Relaxed structures from a DFT study of an O vacancy holding one H in amorphous In-Ga-Zn oxide (In:Ga:Zn = 1:1:2)

They can include metastable forms and reference structures, such as a clean host or a free molecule. Learned potentials proposed many of the starting structures, and made any amorphous part.

A periodic cell (Ga18HIn18O89Zn36, charge +1), relaxed in r2SCAN:
162
Lattice="12.7268 0 0 0 12.7268 0 0 0 12.7268" pbc="T T T"
O 5.25 10.015 0.111
In 4.482 2.408 0.385
O 4.43 0.295 0.534
Zn 10.716 9.913 0.515
Ga 10.597 2.38 0.716
O 11.207 0.438 0.907
Zn 7.813 0.94 0.863
Ga 2.175 4.918 0.872
In 5.644 5.793 0.939
O 3.519 6.202 0.859
O 7.812 4.95 1.041
O 12.202 8.629 1.043
Zn 0.559 0.306 1.074
Ga 9.598 5.439 1.059
Zn 8.089 10.862 1.163
O 1.231 11.302 1.247
O 10.925 4.186 1.251
O 0.648 2.128 1.563
O 6.405 1.966 1.724
Zn 2.72 7.897 1.688
O 8.706 12.447 2.236
O 10.823 10.701 2.348
O 6.215 11.527 2.296
O 9.447 6.628 2.422
O 5.807 7.604 2.373
In 5.463 9.644 2.447
O 3.818 2.413 2.511
Zn 7.11 3.632 2.46
O 1.558 4.597 2.538
In 4.965 0.539 2.618
O 8.169 9.363 2.598
Ga 10.555 12.602 2.569
O 10.524 2.051 2.713
O 3.385 9.705 2.727
Ga 2.218 11.159 2.748
In 12.392 3.674 2.788
Zn 7.752 7.452 2.83
O 5.623 4.875 2.853
Zn 12.644 8.793 2.948
Zn 1.991 1.898 3.055
O 2.884 0.028 3.316
O 1.583 7.686 3.28
Ga 9.783 9.712 3.496
O 12.022 5.447 3.909
Ga 10.576 6.585 3.864
O 10.995 8.375 3.918
O 0.917 10.396 3.947
O 8.238 3.786 3.994
Ga 9.448 2.461 4.126
In 4.347 3.627 4.119
Zn 1.596 5.832 4.06
In 7.439 11.851 4.052
O 11.503 12.65 4.179
In 5.155 6.625 4.261
O 0.693 2.617 4.417
O 5.66 0.412 4.632
O 8.362 0.968 4.626
O 3.509 5.452 4.618
In 2.472 9.062 4.749
O 6.312 10.101 4.748
O 7.191 6.94 4.759
O 8.985 10.551 4.974
Ga 12.516 11.401 5.08
O 4.348 8.303 5.203
Zn 3.652 0.122 5.266
Zn 12.131 1.479 5.33
Zn 7.94 5.135 5.376
O 9.823 5.895 5.368
Zn 7.563 8.787 5.444
Zn 6.787 1.895 5.456
O 3.356 2.09 5.525
O 5.82 3.534 5.622
O 3.467 10.953 5.617
O 10.439 2.49 5.717
Zn 11.858 5.284 5.923
O 1.132 5.216 5.976
Ga 4.924 9.921 5.981
O 11.713 10.065 6.049
O 0.656 12.671 6.101
Zn 9.34 0.827 6.294
In 1.755 3.254 6.317
O 1.543 8.288 6.405
O 8.681 8.596 7.007
Ga 12.624 8.772 6.982
In 9.852 10.363 6.999
Zn 4.714 2.778 7.058
Zn 2.051 6.524 7.077
Zn 9.564 6.764 7.064
O 11.591 7.248 7.058
O 7.954 1.888 7.175
O 10.381 12.32 7.16
Zn 9.577 3.457 7.423
O 8.325 5.017 7.38
O 0.348 2.237 7.541
O 11.35 4.635 7.683
O 3.873 6.581 7.69
O 5.434 9.611 7.706
Ga 0.751 0.463 7.832
O 3.172 3.619 7.928
O 5.316 1.127 7.963
Ga 7.105 1.039 8.561
Zn 4.978 7.902 8.554
O 0.153 9.549 8.626
Ga 3.969 5.103 8.705
Ga 11.75 6.272 8.676
Zn 10.523 0.365 8.835
O 2.279 0.082 8.868
O 5.676 4.356 8.906
Ga 7.279 5.295 8.899
O 0.942 6.56 8.892
O 6.767 7.066 8.928
O 7.465 11.992 8.917
O 10.216 2.343 9.001
In 8.363 8.388 9.136
Zn 5.99 10.754 9.102
In 12.061 3.272 9.225
O 9.915 6.951 9.198
O 9.787 10.025 9.234
O 12.453 12.633 9.322
In 4.164 0.505 9.522
In 1.604 8.486 9.671
O 3.668 8.335 10.1
Zn 11.521 9.637 10.067
O 7.224 1.932 10.161
O 11.695 5.208 10.254
O 7.103 9.594 10.324
Ga 1.303 12.159 10.319
Zn 5.808 3.196 10.434
O 1.036 3.358 10.366
O 8.228 4.686 10.433
O 3.215 5.348 10.404
O 9.726 0.145 10.588
Zn 1.049 5.394 10.557
O 4.806 11.549 10.579
Zn 9.096 2.083 10.651
Zn 2.91 3.41 10.661
Zn 9.871 5.632 10.69
In 8.489 11.213 10.749
O 4.242 2.063 10.838
O 1.939 10.527 10.782
O 12.714 8.301 11.06
Zn 3.7 9.798 11.494
In 11.537 0.174 11.562
Zn 3.793 6.878 11.563
O 11.775 10.808 11.711
O 0.959 0.496 11.784
O 11.506 2.323 11.771
Zn 6.365 8.713 11.822
O 5.725 7.004 12.013
Zn 7.651 3.902 12.142
Zn 0.75 2.568 12.202
O 5.68 3.95 12.327
H 9.927 6.224 12.358
O 8.997 9.977 12.431
Ga 5.489 11.832 12.359
O 7.287 12.181 12.363
O 0.869 5.606 12.486
In 0.816 9.851 12.51
Zn 12.626 7.15 12.634
O 8.863 2.351 12.659
O 2.633 3.37 12.685
O 2.52 8.609 12.661

A periodic cell (Ga18HIn18O89Zn36, charge +1), relaxed in HSE06:
162
Lattice="12.7268 0 0 0 12.7268 0 0 0 12.7268" pbc="T T T"
O 5.251 10.016 0.106
In 4.479 2.412 0.386
O 4.453 0.309 0.533
Zn 10.718 9.917 0.509
Ga 10.584 2.367 0.741
O 3.525 6.206 0.834
O 11.206 0.422 0.916
Zn 7.802 0.933 0.866
Ga 2.181 4.926 0.854
In 5.641 5.787 0.938
O 7.818 4.953 1.04
O 12.212 8.645 1.043
Zn 0.539 0.312 1.074
Ga 9.602 5.428 1.075
Zn 8.094 10.858 1.162
O 10.916 4.167 1.289
O 1.231 11.316 1.256
O 0.642 2.138 1.574
O 6.405 1.967 1.733
Zn 2.723 7.899 1.682
O 8.69 12.434 2.243
O 10.8 10.705 2.34
O 6.198 11.518 2.309
O 9.448 6.623 2.426
O 5.796 7.621 2.372
In 5.444 9.649 2.426
O 3.829 2.424 2.513
Zn 7.115 3.642 2.459
O 1.562 4.625 2.521
In 4.974 0.548 2.611
O 8.169 9.359 2.597
Ga 10.536 12.6 2.573
O 10.481 2.01 2.71
O 3.387 9.72 2.731
Ga 2.217 11.165 2.749
In 12.419 3.701 2.781
O 5.63 4.89 2.843
Zn 7.748 7.457 2.824
Zn 12.652 8.796 2.948
Zn 1.999 1.906 3.056
O 2.893 0.033 3.299
O 1.596 7.699 3.282
Ga 9.78 9.712 3.489
O 12.019 5.453 3.906
Ga 10.581 6.593 3.86
O 10.996 8.379 3.903
O 8.234 3.768 4.007
O 0.924 10.405 3.954
In 7.428 11.834 4.049
Ga 9.43 2.434 4.129
In 4.362 3.635 4.11
Zn 1.625 5.843 4.054
O 11.499 12.633 4.176
In 5.16 6.644 4.25
O 0.681 2.633 4.407
O 5.65 0.401 4.617
O 8.349 0.939 4.63
O 3.538 5.456 4.593
In 2.477 9.072 4.746
O 7.185 6.944 4.75
O 6.317 10.112 4.779
O 8.983 10.533 4.97
Ga 12.514 11.398 5.086
Zn 3.659 0.116 5.239
O 4.348 8.309 5.192
Zn 12.127 1.473 5.295
Zn 7.968 5.149 5.365
O 9.831 5.92 5.367
Zn 7.57 8.79 5.445
Zn 6.785 1.869 5.462
O 3.33 2.094 5.505
O 5.798 3.493 5.612
O 3.462 10.947 5.616
O 10.427 2.463 5.711
Zn 11.882 5.314 5.92
O 1.155 5.219 5.968
Ga 4.918 9.921 5.984
O 11.721 10.066 6.064
O 0.63 12.678 6.11
Zn 9.329 0.816 6.297
In 1.755 3.26 6.305
O 1.541 8.289 6.384
Zn 4.686 2.742 7.04
O 8.686 8.597 7.014
Ga 12.639 8.776 6.989
In 9.856 10.347 6.992
Zn 2.051 6.539 7.087
Zn 9.576 6.761 7.075
O 11.607 7.253 7.064
O 7.946 1.868 7.183
O 10.334 12.296 7.18
Zn 9.577 3.447 7.425
O 8.33 5.012 7.381
O 0.38 2.249 7.546
O 11.361 4.642 7.67
O 3.872 6.576 7.702
O 5.406 9.619 7.713
Ga 0.764 0.475 7.832
O 3.173 3.622 7.905
O 5.308 1.12 7.989
Zn 4.98 7.9 8.548
Ga 7.099 1.037 8.575
O 0.174 9.541 8.63
Ga 3.976 5.087 8.691
Ga 11.758 6.274 8.675
Zn 10.539 0.36 8.839
O 2.277 0.089 8.883
O 5.681 4.368 8.919
Ga 7.283 5.298 8.899
O 0.942 6.574 8.903
O 6.782 7.069 8.925
O 7.45 11.998 8.949
O 10.242 2.342 9.002
In 8.371 8.388 9.132
Zn 5.989 10.748 9.112
In 12.075 3.283 9.19
O 9.923 6.957 9.197
O 9.785 10.015 9.231
O 12.459 12.636 9.309
In 4.154 0.504 9.536
In 1.599 8.488 9.7
O 3.653 8.323 10.119
Zn 11.528 9.651 10.06
O 7.24 1.95 10.157
O 11.696 5.197 10.234
O 7.116 9.583 10.32
Ga 1.286 12.159 10.318
Zn 5.805 3.191 10.431
O 1.018 3.35 10.368
O 8.225 4.698 10.437
O 3.218 5.325 10.386
O 9.732 0.131 10.591
Zn 1.042 5.383 10.555
O 4.801 11.56 10.582
Zn 9.113 2.069 10.658
Zn 2.894 3.401 10.669
Zn 9.874 5.628 10.678
In 8.488 11.208 10.747
O 4.239 2.063 10.835
O 1.928 10.537 10.788
O 12.713 8.318 11.063
Zn 3.838 6.837 11.528
Zn 3.679 9.788 11.513
In 11.524 0.177 11.579
O 11.78 10.82 11.708
O 0.934 0.493 11.78
O 11.488 2.312 11.804
Zn 6.378 8.716 11.828
O 5.747 7 12.029
Zn 7.653 3.903 12.144
Zn 0.729 2.565 12.202
O 5.68 3.941 12.338
H 9.957 6.21 12.376
O 8.998 9.981 12.422
Ga 5.488 11.833 12.352
O 7.283 12.171 12.362
O 0.873 5.619 12.483
In 0.808 9.878 12.518
Zn 12.637 7.171 12.629
O 8.859 2.346 12.668
O 2.633 3.367 12.69
O 2.489 8.645 12.684

A periodic cell (Ga18In18O90Zn36), relaxed in r2SCAN:
162
Lattice="12.7268 0 0 0 12.7268 0 0 0 12.7268" pbc="T T T"
O 5.261 10.038 0.087
In 4.462 2.446 0.406
O 4.423 0.321 0.533
Zn 10.715 9.873 0.503
Ga 10.583 2.387 0.715
O 11.187 0.439 0.904
Zn 7.797 0.965 0.864
Ga 2.097 4.973 0.852
In 5.636 5.804 0.938
O 3.51 6.186 0.905
O 7.832 4.99 1.032
O 12.183 8.611 1.027
Zn 0.541 0.261 1.059
Ga 9.633 5.514 1.093
Zn 8.1 10.882 1.169
O 1.229 11.255 1.196
O 10.907 4.164 1.3
O 0.633 2.087 1.57
O 6.393 1.99 1.734
Zn 2.676 7.869 1.674
O 8.676 12.464 2.241
In 5.421 9.648 2.329
O 10.793 10.715 2.337
O 6.187 11.527 2.308
Zn 7.133 3.669 2.44
O 5.798 7.619 2.372
O 3.802 2.42 2.522
O 1.526 4.591 2.529
In 4.956 0.55 2.618
O 9.378 6.573 2.551
O 8.158 9.381 2.603
Ga 10.531 12.612 2.57
O 10.487 2.016 2.723
O 3.368 9.708 2.712
Ga 2.196 11.157 2.71
In 12.374 3.667 2.796
O 5.631 4.89 2.858
Zn 7.731 7.477 2.857
Zn 12.629 8.775 2.908
Zn 1.972 1.893 3.051
O 2.865 0.023 3.297
O 1.57 7.686 3.278
Ga 9.779 9.719 3.495
O 12.018 5.456 3.926
Ga 10.57 6.597 3.915
O 10.996 8.385 3.922
O 0.908 10.4 3.927
O 8.198 3.754 4.029
Zn 1.578 5.829 4.048
Ga 9.424 2.442 4.136
In 4.342 3.643 4.114
In 7.42 11.839 4.06
O 11.5 12.646 4.175
In 5.14 6.646 4.26
O 0.673 2.614 4.423
O 5.636 0.427 4.631
O 8.341 0.949 4.644
O 3.497 5.467 4.597
In 2.467 9.076 4.727
O 7.164 6.949 4.79
O 6.323 10.132 4.813
O 8.998 10.563 4.974
Ga 12.516 11.399 5.068
O 4.338 8.319 5.206
Zn 3.636 0.127 5.255
Zn 12.112 1.469 5.329
Zn 6.773 1.909 5.448
Zn 7.928 5.143 5.38
O 9.813 5.883 5.404
O 3.338 2.093 5.526
Zn 7.544 8.793 5.469
O 5.793 3.54 5.633
O 3.448 10.963 5.618
O 10.422 2.475 5.723
Zn 11.875 5.283 5.922
O 1.148 5.211 5.972
Ga 4.908 9.936 5.99
O 11.718 10.068 6.045
O 0.645 12.67 6.104
Zn 9.309 0.825 6.318
In 1.742 3.248 6.329
O 1.556 8.294 6.389
O 11.62 7.236 7.018
O 8.682 8.606 7.01
Ga 12.635 8.77 6.965
In 9.857 10.366 6.993
Zn 4.696 2.783 7.065
Zn 2.071 6.53 7.061
Zn 9.562 6.762 7.08
O 7.922 1.889 7.179
O 10.376 12.326 7.163
Zn 9.586 3.474 7.422
O 8.298 4.995 7.379
O 0.352 2.228 7.565
O 11.358 4.617 7.66
O 3.895 6.571 7.675
O 5.407 9.619 7.718
Ga 0.739 0.449 7.84
O 3.163 3.629 7.941
O 5.284 1.134 7.984
Ga 7.077 1.05 8.57
Ga 11.767 6.263 8.642
Zn 4.975 7.901 8.562
O 0.151 9.557 8.604
Ga 3.959 5.115 8.726
Zn 10.515 0.378 8.837
O 2.256 0.05 8.886
O 5.666 4.366 8.929
Ga 7.279 5.294 8.906
O 0.961 6.56 8.859
O 6.774 7.071 8.94
O 7.446 12.004 8.922
O 10.214 2.352 8.997
O 9.92 6.951 9.121
In 8.372 8.394 9.14
Zn 5.974 10.769 9.098
In 12.063 3.28 9.242
O 9.783 10.036 9.233
O 12.432 12.616 9.321
In 4.119 0.539 9.545
In 1.588 8.475 9.657
O 3.66 8.359 10.069
Zn 11.521 9.631 10.061
O 7.211 1.939 10.167
O 11.719 5.211 10.206
O 7.098 9.607 10.315
Ga 1.264 12.12 10.334
O 1.033 3.374 10.394
O 8.252 4.686 10.417
O 3.208 5.388 10.418
Zn 5.808 3.211 10.459
O 9.71 0.164 10.586
Zn 9.089 2.113 10.645
Zn 1.024 5.437 10.595
O 4.785 11.571 10.58
Zn 2.902 3.463 10.696
Zn 9.877 5.709 10.707
In 8.48 11.229 10.747
O 1.91 10.495 10.788
O 4.224 2.095 10.86
O 12.683 8.271 11.029
Zn 3.7 9.835 11.448
In 11.516 0.157 11.57
Zn 3.712 6.945 11.616
O 11.789 10.798 11.699
O 0.946 0.493 11.777
O 11.498 2.317 11.77
Zn 6.361 8.705 11.79
O 5.67 7.029 12.022
Zn 7.678 3.956 12.138
Zn 0.747 2.544 12.209
O 5.689 3.965 12.343
O 10.206 6.511 12.416
O 8.995 10.022 12.429
Ga 5.484 11.864 12.352
O 7.276 12.21 12.359
O 0.87 5.789 12.491
Zn 12.09 6.998 12.485
In 0.8 9.709 12.502
O 2.61 8.598 12.639
O 8.851 2.365 12.656
O 2.603 3.403 12.706

A periodic cell (Ga18HIn18O89Zn36, net moment 1 μB), relaxed in r2SCAN:
162
Lattice="12.7268 0 0 0 12.7268 0 0 0 12.7268" pbc="T T T"
Zn 0.033 7.207 0.025
O 2.513 8.648 0.113
O 5.254 10.019 0.092
In 4.486 2.427 0.368
O 4.472 0.306 0.525
Zn 10.826 10.025 0.629
Ga 10.599 2.375 0.706
O 3.535 6.11 0.719
Zn 7.806 0.993 0.84
Ga 2.16 4.905 0.829
O 11.197 0.446 0.919
Ga 9.634 5.411 0.966
In 5.662 5.88 1.036
Zn 0.544 0.361 1.102
O 7.852 4.939 1.061
O 12.26 8.683 1.118
O 10.943 4.172 1.214
Zn 8.503 8.219 1.187
Zn 8.023 10.99 1.243
O 1.204 11.368 1.307
O 0.634 2.176 1.579
O 6.398 1.982 1.724
Zn 3.061 7.902 1.799
O 9.678 6.873 2.046
O 8.691 12.555 2.251
O 5.079 7.645 2.424
O 10.779 10.78 2.429
O 6.219 11.514 2.357
O 3.821 2.435 2.486
Zn 7.122 3.647 2.455
O 1.529 4.67 2.51
In 4.958 0.538 2.611
Ga 10.537 12.679 2.613
O 10.525 2.077 2.718
O 8.13 9.436 2.663
In 5.529 9.621 2.734
In 12.384 3.728 2.783
Ga 2.19 11.228 2.806
O 5.641 4.89 2.878
O 3.423 9.883 2.888
Zn 12.697 8.745 3.022
Zn 1.994 1.939 3.055
O 1.674 7.721 3.321
O 2.871 0.099 3.361
Ga 9.76 9.775 3.594
Ga 10.437 6.664 3.731
O 11.882 5.491 3.849
O 10.973 8.42 3.928
O 8.248 3.81 3.988
Zn 1.64 5.875 4.049
O 0.885 10.436 3.997
Ga 9.461 2.501 4.136
In 4.4 3.604 4.111
In 7.439 11.898 4.103
O 11.492 12.714 4.226
In 5.051 6.636 4.341
O 0.699 2.674 4.413
O 5.673 0.443 4.632
O 8.384 1.007 4.642
O 3.475 5.36 4.68
In 2.47 9.146 4.796
O 6.324 10.09 4.839
O 9.01 10.713 5.01
O 6.918 6.829 5.119
Ga 12.465 11.425 5.117
O 9.669 6.02 5.244
Zn 3.672 0.16 5.299
O 4.3 8.349 5.323
Zn 12.171 1.525 5.366
Zn 7.811 5.124 5.374
Zn 6.821 1.905 5.487
O 3.373 2.122 5.512
Zn 7.416 8.602 5.517
O 5.857 3.54 5.637
O 10.452 2.511 5.723
Zn 11.794 5.372 5.833
O 3.49 11.028 5.751
O 1.079 5.282 5.942
Ga 4.912 9.946 6.085
O 11.657 10.091 6.089
O 0.654 12.671 6.126
Zn 9.394 0.82 6.277
In 1.77 3.331 6.263
O 1.509 8.347 6.436
Zn 9.513 6.773 7.005
O 11.548 7.261 7.016
O 8.643 8.629 7.029
Ga 12.579 8.797 7.002
In 9.781 10.393 7.039
Zn 4.727 2.771 7.052
Zn 2.01 6.569 7.072
O 7.988 1.857 7.192
O 10.39 12.324 7.209
Zn 9.571 3.445 7.406
O 8.343 4.999 7.37
O 0.368 2.249 7.488
O 11.336 4.645 7.59
O 3.835 6.581 7.691
Ga 0.77 0.48 7.846
O 5.455 9.582 7.787
O 5.343 1.097 7.917
O 3.159 3.602 7.891
Ga 7.126 0.975 8.549
Ga 11.72 6.261 8.616
Zn 4.96 7.868 8.585
Ga 3.955 5.078 8.663
O 0.118 9.53 8.668
O 2.291 0.089 8.881
Zn 10.53 0.365 8.877
O 5.661 4.317 8.866
Ga 7.266 5.261 8.86
O 0.903 6.574 8.88
O 6.749 7.027 8.938
O 7.513 11.928 8.897
O 10.225 2.339 9.004
In 12.074 3.277 9.136
O 9.892 6.92 9.158
In 8.338 8.355 9.161
Zn 6.017 10.706 9.194
O 9.785 9.989 9.317
O 12.477 12.652 9.347
In 4.194 0.507 9.492
In 1.595 8.483 9.703
Zn 11.527 9.601 10.139
O 7.203 1.859 10.155
O 11.679 5.165 10.171
O 3.643 8.262 10.159
O 1.02 3.349 10.324
Ga 1.34 12.15 10.341
Zn 5.827 3.178 10.424
O 8.209 4.6 10.381
O 3.193 5.297 10.351
O 7.147 9.551 10.429
Zn 1.007 5.39 10.537
O 9.723 0.121 10.629
Zn 9.074 2.093 10.633
Zn 2.889 3.374 10.63
Zn 9.853 5.563 10.613
O 4.857 11.593 10.555
O 4.242 2.061 10.811
O 1.979 10.517 10.816
In 8.509 11.168 10.775
O 0.03 8.32 11.133
Zn 3.901 6.728 11.51
In 11.559 0.183 11.568
Zn 3.723 9.649 11.616
O 0.976 0.491 11.8
O 11.516 2.315 11.773
O 11.774 10.816 11.767
O 5.784 6.967 12.027
Zn 7.628 3.944 12.145
Zn 6.534 8.684 12.073
Zn 0.739 2.576 12.177
H 9.888 6.129 12.217
O 5.68 3.953 12.303
Ga 5.488 11.808 12.34
O 7.32 12.141 12.385
O 0.828 5.587 12.462
O 8.867 2.373 12.632
In 0.87 9.894 12.577
O 2.6 3.333 12.66
O 9.018 9.831 12.655

A periodic cell (Ga18HIn18O89Zn36, net moment 1 μB), relaxed in HSE06:
162
Lattice="12.7268 0 0 0 12.7268 0 0 0 12.7268" pbc="T T T"
Zn 0.069 7.235 0.018
O 5.22 10.042 0.011
O 2.456 8.642 0.131
In 4.488 2.433 0.368
O 4.501 0.326 0.512
Zn 10.81 10.024 0.627
Ga 10.589 2.361 0.73
O 3.543 6.113 0.719
Zn 7.799 0.978 0.838
Ga 2.168 4.913 0.822
O 11.196 0.428 0.93
Ga 9.649 5.405 0.985
In 5.663 5.896 1.034
Zn 0.525 0.359 1.103
O 7.869 4.94 1.06
O 12.262 8.7 1.115
O 10.942 4.153 1.246
Zn 8.481 8.2 1.21
Zn 7.98 10.964 1.241
O 1.218 11.377 1.312
O 0.636 2.174 1.594
O 6.409 1.978 1.738
Zn 3.067 7.919 1.803
O 9.69 6.862 2.059
O 8.673 12.524 2.251
O 5.082 7.659 2.435
O 10.769 10.773 2.431
O 6.202 11.472 2.377
O 3.838 2.433 2.481
Zn 7.131 3.66 2.451
O 1.527 4.689 2.498
In 4.98 0.533 2.59
Ga 10.517 12.664 2.614
O 10.494 2.044 2.713
O 8.129 9.417 2.69
In 12.407 3.742 2.777
Ga 2.197 11.231 2.809
O 5.644 4.899 2.857
In 5.519 9.608 2.855
O 3.422 9.885 2.897
Zn 12.698 8.756 3.015
Zn 2.009 1.938 3.055
O 2.894 0.097 3.341
O 1.675 7.732 3.331
Ga 9.758 9.77 3.594
Ga 10.45 6.669 3.737
O 11.872 5.475 3.861
O 10.979 8.424 3.926
O 8.246 3.793 4
Zn 1.662 5.88 4.044
O 0.895 10.449 4.006
Ga 9.453 2.482 4.136
In 4.411 3.606 4.09
In 7.448 11.888 4.093
O 11.487 12.698 4.219
In 5.052 6.632 4.331
O 0.697 2.682 4.406
O 5.681 0.428 4.606
O 8.385 0.986 4.639
O 3.496 5.355 4.654
In 2.466 9.149 4.795
O 6.332 10.097 4.882
O 9.011 10.708 5.009
O 6.896 6.823 5.129
Ga 12.462 11.424 5.121
O 9.662 6.052 5.244
Zn 3.694 0.157 5.268
Zn 12.168 1.518 5.332
O 4.312 8.372 5.275
Zn 7.834 5.139 5.366
Zn 6.827 1.887 5.478
O 3.357 2.127 5.485
Zn 7.414 8.586 5.542
O 5.845 3.508 5.607
O 10.45 2.492 5.716
O 3.488 11.029 5.748
Zn 11.822 5.38 5.838
O 1.105 5.276 5.94
Ga 4.898 9.946 6.103
O 11.664 10.092 6.101
O 0.622 12.68 6.136
Zn 9.394 0.813 6.276
In 1.774 3.327 6.251
O 1.513 8.349 6.428
Zn 4.715 2.764 7.021
Zn 9.527 6.769 7.016
O 11.565 7.26 7.02
O 8.651 8.634 7.04
Ga 12.59 8.797 7.006
In 9.786 10.383 7.029
Zn 2.007 6.577 7.087
O 7.99 1.849 7.187
O 10.353 12.305 7.227
Zn 9.566 3.433 7.412
O 8.347 4.997 7.376
O 0.397 2.263 7.498
O 11.34 4.649 7.585
O 3.837 6.581 7.699
Ga 0.771 0.491 7.849
O 5.429 9.586 7.798
O 5.347 1.109 7.911
O 3.168 3.61 7.862
Ga 7.126 0.981 8.548
Ga 11.724 6.26 8.617
Zn 4.96 7.866 8.597
Ga 3.961 5.07 8.652
O 0.131 9.523 8.668
O 2.283 0.099 8.888
Zn 10.542 0.354 8.885
O 5.668 4.339 8.876
Ga 7.273 5.273 8.865
O 0.897 6.582 8.89
O 6.767 7.039 8.938
O 7.516 11.943 8.906
O 10.248 2.333 9.008
In 12.082 3.285 9.113
O 9.903 6.933 9.161
In 8.351 8.361 9.164
Zn 6.024 10.721 9.188
O 9.782 9.989 9.317
O 12.482 12.652 9.341
In 4.178 0.546 9.466
In 1.58 8.481 9.72
O 7.221 1.885 10.136
Zn 11.529 9.618 10.134
O 11.677 5.155 10.155
O 3.609 8.246 10.167
O 1.001 3.34 10.329
O 3.191 5.282 10.333
Ga 1.332 12.153 10.34
Zn 5.827 3.182 10.419
O 8.208 4.627 10.39
O 7.158 9.553 10.413
Zn 0.993 5.378 10.539
O 4.869 11.658 10.504
O 9.73 0.103 10.636
Zn 9.087 2.071 10.643
Zn 2.872 3.378 10.645
Zn 9.857 5.573 10.614
O 4.236 2.076 10.794
O 1.964 10.526 10.828
In 8.503 11.166 10.778
O 0.023 8.335 11.13
Zn 3.911 6.695 11.495
In 11.549 0.183 11.584
Zn 3.676 9.62 11.633
O 0.956 0.485 11.799
O 11.505 2.299 11.806
O 11.774 10.825 11.769
O 5.777 6.964 12.029
Zn 7.636 3.947 12.149
Zn 6.508 8.696 12.058
Zn 0.727 2.569 12.183
H 9.926 6.123 12.239
O 5.689 3.936 12.309
Ga 5.473 11.821 12.288
O 7.306 12.135 12.375
O 0.842 5.599 12.462
O 8.868 2.363 12.64
In 0.853 9.921 12.585
O 2.602 3.333 12.669
O 9.007 9.841 12.656

A periodic cell (Ga18HIn18O89Zn36, charge -1), relaxed in r2SCAN:
162
Lattice="12.7268 0 0 0 12.7268 0 0 0 12.7268" pbc="T T T"
O 5.188 10.06 0.016
O 2.523 8.638 0.122
In 4.48 2.424 0.379
O 4.446 0.307 0.552
Zn 10.845 10.008 0.632
Ga 10.583 2.399 0.71
O 3.5 6.044 0.681
Ga 2.123 4.85 0.814
O 11.198 0.471 0.918
Zn 7.814 0.965 0.866
O 7.839 4.935 1.032
Ga 9.606 5.464 0.998
In 5.653 5.892 0.984
Zn 0.538 0.383 1.096
O 12.277 8.661 1.117
O 10.915 4.205 1.22
Zn 8.082 10.935 1.253
O 1.195 11.389 1.29
Zn 8.115 8.11 1.522
O 0.631 2.195 1.582
O 6.402 1.978 1.729
Zn 2.945 7.737 1.767
In 5.309 9.618 2.119
O 9.555 6.862 2.159
O 8.716 12.525 2.242
Zn 7.121 3.661 2.44
O 4.949 7.614 2.372
O 10.91 10.786 2.437
O 6.208 11.44 2.399
O 3.831 2.454 2.489
O 1.507 4.672 2.507
In 4.983 0.527 2.623
Ga 10.558 12.662 2.606
O 10.531 2.099 2.716
In 12.355 3.727 2.791
O 5.65 4.917 2.846
O 8.264 9.537 2.823
Ga 2.155 11.27 2.805
O 3.387 9.938 2.861
Zn 0.014 8.746 3.023
Zn 1.998 1.966 3.056
O 1.699 7.713 3.34
O 2.855 0.131 3.358
Ga 9.904 9.816 3.652
Ga 10.439 6.669 3.769
O 11.886 5.491 3.862
O 8.265 3.829 3.959
O 11.054 8.4 3.96
O 0.909 10.438 4.01
Ga 9.435 2.483 4.124
In 4.426 3.641 4.097
Zn 1.642 5.862 4.059
In 7.461 11.77 4.123
O 11.545 0.019 4.202
In 5.058 6.707 4.309
O 0.696 2.688 4.418
O 5.658 0.423 4.624
O 8.361 0.983 4.594
O 3.501 5.4 4.664
In 2.553 9.184 4.788
O 9.223 10.864 5.018
O 6.938 6.823 5.081
Ga 12.482 11.441 5.113
Zn 3.675 0.172 5.282
O 9.684 6.006 5.281
O 4.407 8.438 5.318
Zn 12.165 1.541 5.372
Zn 7.817 5.112 5.37
O 6.569 10.284 5.35
Zn 6.807 1.843 5.474
O 3.381 2.144 5.492
O 5.888 3.517 5.617
Zn 7.375 8.575 5.574
O 10.428 2.49 5.714
Zn 11.802 5.372 5.843
O 3.494 11.052 5.763
O 1.095 5.269 5.946
O 11.694 10.101 6.09
O 0.671 12.682 6.125
Zn 9.392 0.736 6.203
Ga 4.954 10.032 6.17
In 1.772 3.314 6.265
O 1.543 8.342 6.397
Zn 4.742 2.763 7.023
Zn 9.514 6.768 7.027
O 11.572 7.259 7.011
O 8.678 8.617 7.046
Ga 12.61 8.79 6.971
In 9.807 10.394 7.042
Zn 2.021 6.571 7.062
O 8 1.784 7.165
O 10.425 12.336 7.216
Zn 9.547 3.404 7.382
O 8.334 4.968 7.369
O 0.353 2.248 7.483
O 11.333 4.647 7.59
O 3.846 6.548 7.674
Ga 0.746 0.474 7.85
O 5.353 1.09 7.893
O 3.172 3.561 7.891
O 5.256 9.611 7.926
Ga 7.133 0.946 8.543
Ga 11.719 6.263 8.615
Zn 4.943 7.84 8.605
O 0.117 9.524 8.646
Ga 3.954 5.05 8.652
O 2.266 0.086 8.882
Zn 10.51 0.384 8.874
O 5.667 4.317 8.87
Ga 7.272 5.264 8.864
O 0.904 6.56 8.867
O 6.762 7.033 8.894
O 10.207 2.356 9.001
O 7.499 11.91 8.95
In 12.054 3.284 9.127
O 9.894 6.922 9.162
In 8.345 8.373 9.179
O 9.796 10.005 9.302
Zn 6.035 10.66 9.264
O 12.463 12.65 9.35
In 4.179 0.494 9.44
In 1.567 8.474 9.687
O 7.213 1.878 10.123
O 3.587 8.211 10.145
Zn 11.529 9.63 10.133
O 11.677 5.172 10.174
O 1.006 3.333 10.301
O 3.167 5.248 10.328
Ga 1.319 12.138 10.347
Zn 5.814 3.16 10.414
O 8.215 4.63 10.394
Zn 1.011 5.372 10.521
O 7.164 9.511 10.504
O 4.826 11.611 10.543
O 9.722 0.148 10.622
Zn 9.072 2.096 10.641
Zn 2.875 3.321 10.603
Zn 9.859 5.589 10.642
O 4.242 2.027 10.794
O 1.98 10.506 10.805
In 8.52 11.18 10.818
O 0.012 8.311 11.121
Zn 3.87 6.686 11.474
Zn 3.712 9.61 11.546
In 11.545 0.182 11.576
O 11.853 10.831 11.74
O 0.97 0.506 11.791
O 11.499 2.329 11.775
O 5.707 6.985 11.974
Zn 7.626 3.926 12.134
Zn 0.717 2.569 12.156
Zn 6.724 8.595 12.235
O 5.674 3.931 12.286
H 9.92 6.174 12.25
Ga 5.463 11.868 12.292
O 0.804 5.562 12.448
O 7.271 12.175 12.395
O 8.855 2.363 12.639
O 2.582 3.292 12.639
In 0.887 9.885 12.583
O 9.132 10.089 12.568
Zn 0.005 7.188 12.721
